Relaxed structures from a DFT study of these cases:
- tetrakis(tert-butoxo)hafnium adsorbed on a full inhibitor layer of acetylacetone (enol) (bound by Hacac + OH* → C5H7O2* + H2O; 3.3 per nm²) on amorphous HfO2 with 6.7 OH per nm²
- the reaction [C5H7O2]* + Hf(OtBu)4 → OtBu* + [C5H7O2]Hf(OtBu)3* (Hf(OtBu)4 = tetrakis(tert-butoxo)hafnium) at a full inhibitor layer of acetylacetone (enol) (bound by Hacac + OH* → C5H7O2* + H2O; 3.3 per nm²) on amorphous HfO2 with 6.7 OH per nm²
- the reaction O-H* + Hf(OtBu)4 → O-Hf(OtBu)3* + tBuOH (Hf(OtBu)4 = tetrakis(tert-butoxo)hafnium) at a full inhibitor layer of acetylacetone (enol) (bound by Hacac + OH* → C5H7O2* + H2O; 3.3 per nm²) on amorphous HfO2 with 6.7 OH per nm²
- tetrakis(tert-butoxo)hafnium adsorbed on a full inhibitor layer of acetylacetone (enol) (bound by Hacac + OH* → C5H7O2* + H2O; 3.3 per nm²), less one molecule per cell, on amorphous HfO2 with 6.7 OH per nm²
- the reaction [C5H7O2]* + Hf(OtBu)4 → OtBu* + [C5H7O2]Hf(OtBu)3* (Hf(OtBu)4 = tetrakis(tert-butoxo)hafnium) at a full inhibitor layer of acetylacetone (enol) (bound by Hacac + OH* → C5H7O2* + H2O; 3.3 per nm²), less one molecule per cell, on amorphous HfO2 with 6.7 OH per nm²
- the reaction O-H* + Hf(OtBu)4 → O-Hf(OtBu)3* + tBuOH (Hf(OtBu)4 = tetrakis(tert-butoxo)hafnium) at a full inhibitor layer of acetylacetone (enol) (bound by Hacac + OH* → C5H7O2* + H2O; 3.3 per nm²), less one molecule per cell, on amorphous HfO2 with 6.7 OH per nm²

They can include metastable forms and reference structures, such as a clean host or a free molecule. Learned potentials proposed many of the starting structures, and made any amorphous part.

A slab (C36H74Hf29O71), relaxed in r2SCAN+rVV10 with the first 49 atoms held:
210
Lattice="11.0452 0 0 -0.3012 10.8186 0 0 0 35" pbc="T T F"
H 3.936 6.808 6
O 4.147 7.473 6.655
H 0.503 1.544 7.021
H 2.618 3.776 7.005
O 1.034 0.885 7.479
O 1.971 3.436 7.627
H 6.892 8.544 7.691
O 1.544 9.102 7.87
O 9.528 8.735 8.066
Hf 3.057 7.979 8.209
H 4.377 10.627 8.22
O 2.018 6.307 8.3
O 4.565 9.685 8.312
O 6.901 8.257 8.61
Hf -0.088 9.996 8.559
O 10.165 4.413 8.75
Hf 2.333 1.742 8.914
O 4.261 1.958 8.916
Hf 1.026 4.792 8.981
H 6.879 6.044 8.958
O 9.872 0.572 9.287
O 6.962 5.309 9.578
O 7.571 2.533 9.751
Hf 8.725 8.243 9.782
O 1.72 0.124 9.932
Hf 5.617 9.168 10.042
O 1.548 3.061 10.13
Hf 8.717 4.309 10.109
O 3.958 7.954 10.117
Hf 5.618 2.347 10.356
O 9.403 6.454 10.389
O 10.53 9.066 10.431
O 5.564 0.263 10.567
Hf 8.797 1.012 10.78
O 7.66 9.826 10.836
O 0.983 5.385 10.872
O 5.046 4.194 10.951
O 6.887 7.56 10.973
O 9.74 2.813 11.216
Hf 6.206 5.764 11.69
O 1.466 8.172 11.661
Hf 0.733 10.249 11.7
Hf -0.152 6.857 11.828
Hf 0.517 3.438 11.92
O 7.726 4.499 11.956
O 4.279 2.079 12.061
O 6.846 1.814 12.203
Hf 3.387 7.977 12.179
O 5.192 9.052 12.168
O 9.985 0.181 12.237
O 1.018 1.499 12.358
O 4.184 6.152 12.372
O 10.278 5.049 12.568
O 2.797 10.19 12.603
Hf 5.176 0.312 12.689
Hf 4.038 3.956 12.792
O 9.398 8.116 12.78
Hf 7.347 8.694 12.787
O 2.044 4.135 13.153
O 6.781 6.867 13.496
Hf 7.41 3.174 13.605
O 5.778 4.326 13.611
O 6.665 10.447 13.592
O 0.441 9.907 13.707
O 0.411 6.861 13.891
Hf 10.729 1.072 13.963
O -0.073 3.154 14.151
O 8.815 1.751 14.312
O 3.002 8.121 14.278
Hf 10.248 5.134 14.542
O 4.374 0.219 14.638
O 3.782 2.82 14.58
O 8.29 4.753 14.699
Hf 10.114 8.598 14.7
Hf 2.222 10.123 14.701
O 7.932 8.696 14.889
Hf 1.859 3.339 15.036
O 1.494 1.245 15.076
O 6.507 1.859 15.16
H 4.975 6.609 15.215
Hf 7.899 0.178 15.295
O 3.226 5.315 15.312
O 9.617 10.5 15.317
Hf 7.503 6.643 15.436
Hf 1.843 6.852 15.378
O 9.562 6.813 15.563
O 0.77 4.979 15.822
O 0.951 8.656 15.85
Hf 4.712 1.763 15.972
O 5.465 6.473 16.045
O 6.034 10.279 16.585
H 6.383 3.97 16.75
O 3.117 0.196 16.838
O 5.445 3.691 16.783
O 2.96 3.165 16.913
Hf 4.075 5.135 17.094
O 7.584 5.158 17.055
H 0.438 0.437 17.267
O 2.723 6.825 17.319
O 8.539 0.786 17.364
O 7.887 7.765 17.388
H 3.972 9.23 17.61
H 0.697 9.664 17.633
H 9.065 3.034 17.687
H 2.568 2.965 17.772
H 5.199 7.997 17.817
C 5.958 9.933 17.816
C 2.447 0.364 17.927
C 8.434 5.031 17.991
C 0.748 10.697 17.987
O 5.069 1.542 18.134
H 2.499 7.376 18.07
C 4.876 8.981 18.161
C 8.744 7.422 18.254
C 8.199 0.417 18.527
C 8.65 3.653 18.488
C 9.118 6.104 18.541
H 9.576 9.369 18.473
H 7.685 3.2 18.738
O 5.334 5.926 18.708
C 6.825 10.39 18.799
O 3.033 4.588 18.979
H 0.336 10.8 18.988
C 2.992 0.975 19.062
C 4.312 1.446 19.135
C 9.38 8.493 19.087
H 4.682 8.941 19.233
H 9.315 3.631 19.348
H 9.862 5.922 19.306
H 9.924 1.394 19.371
H 10.299 8.132 19.544
C 9.017 0.895 19.704
H 1.211 8.659 19.809
H 6.653 10.082 19.821
H 8.696 8.787 19.889
H 2.383 0.996 19.956
C 5.282 6.05 19.967
H 6.537 7.751 20.108
C 3.162 4.844 20.217
H 9.278 0.053 20.348
H 8.432 1.591 20.308
H 5.256 2.89 20.379
H 2.766 9.196 20.442
C 4.898 1.859 20.453
H 7.341 6.244 20.46
H 2.364 7.47 20.465
C 6.408 6.792 20.615
C 1.957 8.477 20.583
H 5.769 1.229 20.651
H 1.73 3.379 20.804
C 4.243 5.539 20.76
H 1.188 5.047 20.971
H 7.738 3.931 21.138
C 2.046 4.379 21.105
H 4.19 1.778 21.278
H 0.011 10.242 21.408
H 10.191 3.347 21.477
H 6.257 6.946 21.681
H 4.277 5.698 21.829
C 1.341 8.63 21.968
H 6.001 9.348 22.01
O 0.274 7.697 22.099
H 7.167 10.681 22.055
H 1.564 10.791 22.073
C 7.571 3.774 22.204
H 2.322 4.387 22.16
C 0.777 10.037 22.16
H 7.261 2.737 22.359
C 9.987 3.183 22.536
H 6.756 4.428 22.522
H 9.746 2.127 22.682
C 6.526 10.043 22.668
O 9.21 5.426 22.76
H 2.726 7.29 22.938
H 3.251 8.984 22.938
C 8.839 4.078 22.994
C 2.386 8.323 23.038
O 8.328 8.503 22.99
H 10.893 3.415 23.101
Hf 9.777 7.222 23.176
H 0.323 10.13 23.151
H 5.787 10.673 23.168
C 7.371 9.285 23.687
H 5.988 7.633 23.877
H 9.053 0.1 23.985
H 1.958 8.455 24.034
C 8.586 3.898 24.488
C 6.495 8.354 24.523
C 8.116 10.267 24.589
H 8.294 2.871 24.715
H 7.788 4.569 24.817
O 10.301 7.315 25.011
H 9.491 4.134 25.053
H 5.736 8.913 25.074
H 7.721 0.069 25.157
H 7.11 7.804 25.24
H 8.748 9.718 25.29
H 1.672 6.406 25.569
H 0.475 5.139 25.89
H 1.162 8.801 26.128
C 0.882 6.085 26.251
C 10.829 7.143 26.313
C 0.35 8.48 26.783
H 10.618 9.245 26.77
H 9.263 5.761 26.865
H 1.322 5.92 27.237
C 9.692 6.696 27.228
H 8.906 7.455 27.244
H 0.74 8.398 27.8
H 10.049 6.544 28.248

A slab (C36H74Hf29O71), relaxed in r2SCAN+rVV10 with the first 49 atoms held:
210
Lattice="11.0452 0 0 -0.3012 10.8186 0 0 0 35" pbc="T T F"
H 3.936 6.808 6
O 4.147 7.473 6.655
H 0.503 1.544 7.021
H 2.618 3.776 7.005
O 1.034 0.885 7.479
O 1.971 3.436 7.627
H 6.892 8.544 7.691
O 1.544 9.102 7.87
O 9.528 8.735 8.066
Hf 3.057 7.979 8.209
H 4.377 10.627 8.22
O 2.018 6.307 8.3
O 4.565 9.685 8.312
O 6.901 8.257 8.61
Hf -0.088 9.996 8.559
O 10.165 4.413 8.75
Hf 2.333 1.742 8.914
O 4.261 1.958 8.916
Hf 1.026 4.792 8.981
H 6.879 6.044 8.958
O 9.872 0.572 9.287
O 6.962 5.309 9.578
O 7.571 2.533 9.751
Hf 8.725 8.243 9.782
O 1.72 0.124 9.932
Hf 5.617 9.168 10.042
O 1.548 3.061 10.13
Hf 8.717 4.309 10.109
O 3.958 7.954 10.117
Hf 5.618 2.347 10.356
O 9.403 6.454 10.389
O 10.53 9.066 10.431
O 5.564 0.263 10.567
Hf 8.797 1.012 10.78
O 7.66 9.826 10.836
O 0.983 5.385 10.872
O 5.046 4.194 10.951
O 6.887 7.56 10.973
O 9.74 2.813 11.216
Hf 6.206 5.764 11.69
O 1.466 8.172 11.661
Hf 0.733 10.249 11.7
Hf -0.152 6.857 11.828
Hf 0.517 3.438 11.92
O 7.726 4.499 11.956
O 4.279 2.079 12.061
O 6.846 1.814 12.203
Hf 3.387 7.977 12.179
O 5.192 9.052 12.168
O 9.985 0.182 12.239
O 1.019 1.5 12.363
O 4.183 6.152 12.371
O 10.279 5.048 12.572
O 2.796 10.191 12.605
Hf 5.177 0.312 12.689
Hf 4.037 3.957 12.791
O 9.398 8.116 12.777
Hf 7.347 8.696 12.786
O 2.043 4.137 13.152
O 6.777 6.869 13.494
Hf 7.411 3.173 13.603
O 5.779 4.326 13.608
O 6.665 10.449 13.593
O 0.44 9.908 13.707
O 0.407 6.864 13.892
Hf 10.732 1.07 13.967
O -0.07 3.153 14.157
O 8.819 1.751 14.309
O 3.005 8.12 14.277
Hf 10.248 5.134 14.547
O 4.375 0.216 14.639
O 3.779 2.818 14.574
O 8.287 4.754 14.704
Hf 10.111 8.597 14.696
Hf 2.22 10.128 14.704
O 7.936 8.696 14.879
Hf 1.86 3.339 15.037
O 1.501 1.237 15.087
O 6.51 1.859 15.154
H 4.967 6.638 15.226
Hf 7.903 0.18 15.297
O 3.219 5.314 15.308
O 9.619 10.499 15.325
Hf 7.498 6.635 15.429
Hf 1.842 6.859 15.374
O 9.561 6.813 15.567
O 0.771 4.983 15.825
O 0.955 8.664 15.847
Hf 4.716 1.766 15.966
O 5.462 6.481 16.048
O 6.051 10.287 16.591
H 6.38 3.979 16.739
O 5.44 3.707 16.752
O 3.16 0.213 16.866
O 2.966 3.163 16.91
Hf 4.068 5.137 17.084
O 7.571 5.143 17.066
O 2.74 6.852 17.304
H 0.498 0.286 17.38
O 8.536 0.799 17.375
O 7.846 7.759 17.353
H 4.031 9.159 17.488
H 0.877 9.564 17.75
H 2.565 2.962 17.765
C 5.965 9.936 17.821
H 8.927 3.021 17.939
H 5.261 7.984 17.893
C 2.526 0.361 17.978
H 2.576 7.45 18.033
O 5.124 1.577 18.116
C 8.341 5.048 18.069
C 4.88 8.977 18.14
C 0.866 10.601 18.09
C 8.74 7.438 18.191
H 9.599 9.385 18.172
C 8.206 0.415 18.538
C 9.043 6.131 18.58
C 8.475 3.697 18.669
O 5.309 5.883 18.747
C 6.831 10.384 18.81
H 7.48 3.288 18.875
O 2.964 4.627 18.942
C 9.507 8.54 18.852
C 3.059 1.037 19.082
C 4.358 1.57 19.114
H 10.496 8.189 19.148
H 0.472 10.689 19.101
H 4.586 9.005 19.189
H 9.929 1.399 19.372
H 9.781 5.968 19.354
H 9.074 3.714 19.579
C 9.034 0.88 19.711
H 8.977 8.876 19.747
H 6.659 10.074 19.834
H 2.459 1.078 19.981
C 5.136 6.168 19.968
C 2.947 5.081 20.128
H 6.551 7.745 20.125
H 5.176 3.218 20.155
H 9.318 0.037 20.344
H 8.445 1.548 20.342
C 4.906 2.18 20.369
H 0.85 5.049 20.467
H 5.828 1.661 20.648
H 7.157 6.18 20.597
C 3.96 5.869 20.678
C 6.284 6.833 20.666
H 1.684 3.593 20.976
C 1.758 4.684 20.955
H -0.092 9.307 21.127
H 4.203 2.151 21.2
H 4.615 10.441 21.225
H 7.534 3.37 21.446
H 9.369 7.281 21.38
H 4.319 8.718 21.489
H 9.957 2.693 21.746
H 3.883 6.17 21.713
H 6.075 7.069 21.709
H 3.017 9.889 21.742
C 4.09 9.721 21.852
H 1.807 5.065 21.975
H 1.117 8.466 22.109
C 0.247 9.127 22.147
H 10.609 6.471 22.352
C 9.758 7.155 22.391
C 7.49 3.658 22.497
H 7.717 4.723 22.567
H 0.551 10.082 22.584
C 9.899 3.018 22.786
H 10.204 4.065 22.841
H 6.471 3.496 22.855
O 9.053 9.367 22.938
H 8.976 6.704 23.006
C 10.174 8.502 22.976
O 8.126 1.472 23.218
H 4.941 1.206 23.269
C 8.479 2.841 23.321
C 4.526 9.868 23.304
H 10.6 2.419 23.373
O 5.938 9.734 23.36
H 3.367 0.585 23.806
H 4.23 7.787 23.792
Hf 7.685 10.45 23.775
C 4.448 0.424 23.85
H 2.818 8.812 24.119
C 3.909 8.764 24.157
C 10.621 8.334 24.425
H 0.437 7.665 24.494
C 8.41 3.249 24.79
H 4.767 0.514 24.892
H 8.672 4.302 24.916
H -0.148 9.302 24.852
H 9.809 7.916 25.024
H 7.4 3.093 25.175
H 4.225 8.865 25.197
H 9.102 2.644 25.381
O 7.933 10.387 25.67
H 7.451 8.102 26.894
H 5.97 9.073 26.858
H 6.391 0.755 27.132
C 7.78 10.231 27.068
C 6.953 8.975 27.323
H 9.676 9.217 27.291
H 10.07 0.16 27.449
H 7.953 1.542 27.407
C 7.366 0.646 27.611
C 9.169 10.099 27.686
H 6.817 8.806 28.393
H 7.216 0.566 28.69
H 9.103 10.005 28.772

A slab (C36H74Hf29O71), relaxed in r2SCAN+rVV10 with the first 49 atoms held:
210
Lattice="11.0452 0 0 -0.3012 10.8186 0 0 0 35" pbc="T T F"
H 3.936 6.808 6
O 4.147 7.473 6.655
H 0.503 1.544 7.021
H 2.618 3.776 7.005
O 1.034 0.885 7.479
O 1.971 3.436 7.627
H 6.892 8.544 7.691
O 1.544 9.102 7.87
O 9.528 8.735 8.066
Hf 3.057 7.979 8.209
H 4.377 10.627 8.22
O 2.018 6.307 8.3
O 4.565 9.685 8.312
O 6.901 8.257 8.61
Hf -0.088 9.996 8.559
O 10.165 4.413 8.75
Hf 2.333 1.742 8.914
O 4.261 1.958 8.916
Hf 1.026 4.792 8.981
H 6.879 6.044 8.958
O 9.872 0.572 9.287
O 6.962 5.309 9.578
O 7.571 2.533 9.751
Hf 8.725 8.243 9.782
O 1.72 0.124 9.932
Hf 5.617 9.168 10.042
O 1.548 3.061 10.13
Hf 8.717 4.309 10.109
O 3.958 7.954 10.117
Hf 5.618 2.347 10.356
O 9.403 6.454 10.389
O 10.53 9.066 10.431
O 5.564 0.263 10.567
Hf 8.797 1.012 10.78
O 7.66 9.826 10.836
O 0.983 5.385 10.872
O 5.046 4.194 10.951
O 6.887 7.56 10.973
O 9.74 2.813 11.216
Hf 6.206 5.764 11.69
O 1.466 8.172 11.661
Hf 0.733 10.249 11.7
Hf -0.152 6.857 11.828
Hf 0.517 3.438 11.92
O 7.726 4.499 11.956
O 4.279 2.079 12.061
O 6.846 1.814 12.203
Hf 3.387 7.977 12.179
O 5.192 9.052 12.168
O 9.985 0.181 12.237
O 1.018 1.499 12.358
O 4.184 6.152 12.373
O 10.277 5.049 12.567
O 2.797 10.19 12.603
Hf 5.176 0.312 12.689
Hf 4.037 3.956 12.792
O 9.398 8.116 12.78
Hf 7.347 8.694 12.787
O 2.044 4.135 13.153
O 6.781 6.868 13.496
Hf 7.409 3.174 13.605
O 5.778 4.326 13.611
O 6.665 10.447 13.592
O 0.441 9.908 13.707
O 0.411 6.861 13.892
Hf 10.729 1.072 13.963
O -0.073 3.155 14.151
O 8.815 1.752 14.313
O 3.002 8.121 14.279
Hf 10.248 5.134 14.541
O 4.374 0.218 14.637
O 3.782 2.82 14.581
O 8.289 4.754 14.699
Hf 10.114 8.598 14.699
Hf 2.222 10.122 14.702
O 7.933 8.697 14.889
Hf 1.859 3.339 15.037
O 1.494 1.246 15.077
O 6.506 1.859 15.159
H 4.976 6.606 15.213
Hf 7.9 0.178 15.295
O 3.225 5.315 15.313
O 9.617 10.501 15.319
Hf 7.504 6.643 15.437
Hf 1.842 6.852 15.379
O 9.563 6.813 15.564
O 0.769 4.979 15.823
O 0.952 8.657 15.849
Hf 4.712 1.761 15.971
O 5.465 6.472 16.044
O 6.034 10.283 16.584
H 6.384 3.968 16.749
O 3.118 0.196 16.838
O 5.446 3.689 16.783
O 2.96 3.166 16.915
Hf 4.077 5.134 17.093
O 7.586 5.161 17.056
H 0.44 0.426 17.265
O 2.722 6.823 17.321
O 8.537 0.79 17.366
O 7.887 7.768 17.387
H 3.973 9.228 17.6
H 0.703 9.656 17.64
H 9.072 3.037 17.695
H 2.567 2.967 17.774
H 5.201 7.998 17.812
C 5.957 9.934 17.815
C 2.449 0.362 17.928
C 8.436 5.035 17.992
C 0.75 10.691 17.989
O 5.069 1.542 18.133
H 2.496 7.374 18.071
C 4.874 8.981 18.156
C 8.747 7.427 18.251
C 8.197 0.419 18.529
C 8.652 3.657 18.492
C 9.121 6.109 18.54
H 9.564 9.38 18.47
H 7.686 3.205 18.737
O 5.34 5.926 18.705
C 6.823 10.39 18.799
O 3.04 4.589 18.983
H 0.336 10.799 18.988
C 2.993 0.971 19.063
C 4.312 1.448 19.135
C 9.385 8.499 19.081
H 4.675 8.94 19.227
H 9.866 5.928 19.304
H 9.923 1.388 19.377
H 9.311 3.638 19.357
H 10.315 8.142 19.521
C 9.012 0.897 19.708
H 6.652 10.08 19.82
H 1.22 8.723 19.854
H 8.713 8.781 19.897
H 2.385 0.991 19.957
C 5.282 6.067 19.961
H 6.548 7.763 20.088
C 3.159 4.868 20.217
H 8.428 1.602 20.304
H 9.261 0.056 20.358
C 4.897 1.872 20.449
H 5.212 2.917 20.379
H 7.338 6.256 20.469
H 2.31 7.474 20.503
H 2.79 9.179 20.513
H 5.795 1.276 20.63
C 6.408 6.813 20.607
C 1.947 8.495 20.633
C 4.235 5.573 20.755
H 1.783 3.378 20.868
H 1.152 5.02 20.891
H 7.699 3.968 21.144
C 2.037 4.413 21.103
H 4.203 1.756 21.282
H 10.155 3.393 21.461
H 0.048 10.306 21.452
H 6.247 6.982 21.669
H 4.262 5.751 21.821
C 1.324 8.653 22.014
H 5.977 9.384 21.987
O 0.233 7.749 22.132
H 7.126 10.729 22.073
H 1.609 10.805 22.135
C 7.539 3.802 22.21
H 2.276 4.51 22.162
C 0.799 10.074 22.211
H 7.233 2.763 22.358
C 9.959 3.216 22.519
H 6.724 4.451 22.538
H 9.719 2.158 22.653
C 6.482 10.076 22.664
O 9.175 5.454 22.776
C 8.811 4.102 22.996
H 2.685 7.278 22.966
O 8.285 8.538 22.995
H 3.223 8.966 23.022
H 10.868 3.443 23.081
C 2.352 8.31 23.09
Hf 9.732 7.254 23.194
H 0.337 10.175 23.198
H 5.725 10.69 23.158
C 7.316 9.312 23.687
H 5.926 7.66 23.846
H 8.992 0.124 24.014
H 1.908 8.416 24.083
C 8.569 3.9 24.489
C 6.432 8.37 24.504
C 8.045 10.289 24.606
H 8.279 2.868 24.7
H 7.773 4.564 24.834
O 10.243 7.332 25.031
H 9.478 4.126 25.05
H 5.673 8.923 25.061
H 7.641 0.091 25.164
H 7.043 7.808 25.216
H 8.666 9.74 25.316
H 1.605 6.457 25.675
H 0.408 5.19 25.991
H 1.039 8.874 26.141
C 0.799 6.147 26.343
C 10.736 7.196 26.351
C 0.235 8.548 26.803
H 10.49 9.301 26.781
H 9.17 5.811 26.896
C 9.58 6.76 27.246
H 8.787 7.509 27.224
H 1.211 6.006 27.344
H 0.626 8.487 27.82
H 9.912 6.637 28.278

A slab (C20H38Hf28O67), relaxed in r2SCAN+rVV10 with the first 49 atoms held:
153
Lattice="11.0452 0 0 -0.3012 10.8186 0 0 0 30" pbc="T T F"
H 3.936 6.808 6
O 4.147 7.473 6.655
H 0.503 1.544 7.021
H 2.618 3.776 7.005
O 1.034 0.885 7.479
O 1.971 3.436 7.627
H 6.892 8.544 7.691
O 1.544 9.102 7.87
O 9.528 8.735 8.066
Hf 3.057 7.979 8.209
H 4.377 10.627 8.22
O 2.018 6.307 8.3
O 4.565 9.685 8.312
O 6.901 8.257 8.61
Hf -0.088 9.996 8.559
O 10.165 4.413 8.75
Hf 2.333 1.742 8.914
O 4.261 1.958 8.916
Hf 1.026 4.792 8.981
H 6.879 6.044 8.958
O 9.872 0.572 9.287
O 6.962 5.309 9.578
O 7.571 2.533 9.751
Hf 8.725 8.243 9.782
O 1.72 0.124 9.932
Hf 5.617 9.168 10.042
O 1.548 3.061 10.13
Hf 8.717 4.309 10.109
O 3.958 7.954 10.117
Hf 5.618 2.347 10.356
O 9.403 6.454 10.389
O 10.53 9.066 10.431
O 5.564 0.263 10.567
Hf 8.797 1.012 10.78
O 7.66 9.826 10.836
O 0.983 5.385 10.872
O 5.046 4.194 10.951
O 6.887 7.56 10.973
O 9.74 2.813 11.216
Hf 6.206 5.764 11.69
O 1.466 8.172 11.661
Hf 0.733 10.249 11.7
Hf -0.152 6.857 11.828
Hf 0.517 3.438 11.92
O 7.726 4.499 11.956
O 4.279 2.079 12.061
O 6.846 1.814 12.203
Hf 3.387 7.977 12.179
O 5.192 9.052 12.168
O 9.988 0.181 12.237
O 1.02 1.501 12.362
O 4.182 6.152 12.368
O 10.279 5.048 12.576
O 2.796 10.193 12.607
Hf 5.177 0.314 12.689
Hf 4.037 3.958 12.79
O 9.398 8.116 12.778
Hf 7.346 8.694 12.787
O 2.043 4.136 13.15
O 6.781 6.866 13.497
Hf 7.41 3.177 13.602
O 5.778 4.328 13.608
O 6.666 10.449 13.593
O 0.44 9.907 13.706
O 0.406 6.864 13.892
Hf 10.733 1.07 13.965
O -0.069 3.152 14.159
O 8.819 1.753 14.296
O 3.01 8.119 14.274
O 4.381 0.211 14.643
O 3.781 2.812 14.568
Hf 10.248 5.132 14.552
O 8.285 4.756 14.715
Hf 10.111 8.597 14.698
Hf 2.222 10.128 14.703
O 7.935 8.695 14.879
Hf 1.862 3.336 15.033
O 1.503 1.235 15.081
O 6.507 1.863 15.152
Hf 7.904 0.191 15.29
O 3.219 5.31 15.301
H 4.962 6.714 15.257
O 9.617 10.501 15.321
Hf 7.504 6.643 15.438
Hf 1.843 6.861 15.369
O 9.567 6.813 15.577
O 0.777 4.983 15.826
O 0.955 8.661 15.842
Hf 4.711 1.764 15.969
O 5.464 6.506 16.063
O 6.084 10.313 16.628
O 5.439 3.706 16.748
H 6.375 3.99 16.705
O 3.149 0.194 16.855
O 2.976 3.139 16.896
Hf 4.066 5.139 17.071
O 7.534 5.175 17.076
H 0.474 0.312 17.344
O 8.573 0.883 17.343
O 2.772 6.882 17.283
O 7.894 7.797 17.358
H 4.063 9.273 17.655
H 0.822 9.572 17.696
H 2.57 2.952 17.752
H 5.28 8.047 17.934
C 6.036 9.986 17.867
C 2.498 0.341 17.959
H 2.632 7.495 18.005
O 5.094 1.576 18.135
C 0.827 10.605 18.05
H 8.623 3.042 18.2
C 8.139 5.082 18.188
C 4.951 9.044 18.238
C 8.686 7.444 18.279
H 9.576 9.378 18.314
C 8.288 0.494 18.513
C 8.094 3.749 18.841
O 5.256 5.883 18.782
C 8.838 6.138 18.75
C 6.93 10.452 18.822
H 7.061 3.394 18.889
O 2.903 4.633 18.878
C 9.502 8.506 18.956
C 3.031 0.986 19.079
C 4.332 1.508 19.136
H 0.432 10.687 19.059
H 10.5 8.124 19.178
H 9.962 1.602 19.29
H 4.732 9.053 19.306
H 9.445 5.966 19.629
C 9.161 0.964 19.654
H 8.542 3.763 19.833
H 9.035 8.797 19.9
H 6.789 10.15 19.852
H 2.428 1.006 19.977
C 2.774 5.187 20.014
C 4.98 6.245 19.963
H 0.663 5.155 20.124
H 6.597 7.624 20.101
H 9.593 0.104 20.167
H 5.01 3.118 20.334
H 8.566 1.509 20.389
C 4.879 2.035 20.43
H 5.867 1.602 20.597
C 3.738 6.021 20.581
C 1.509 4.86 20.75
C 6.081 6.908 20.739
H 1.44 3.777 20.88
H 6.818 6.148 21.014
H 4.23 1.828 21.28
H 3.573 6.407 21.577
H 5.713 7.39 21.644
H 1.443 5.351 21.719
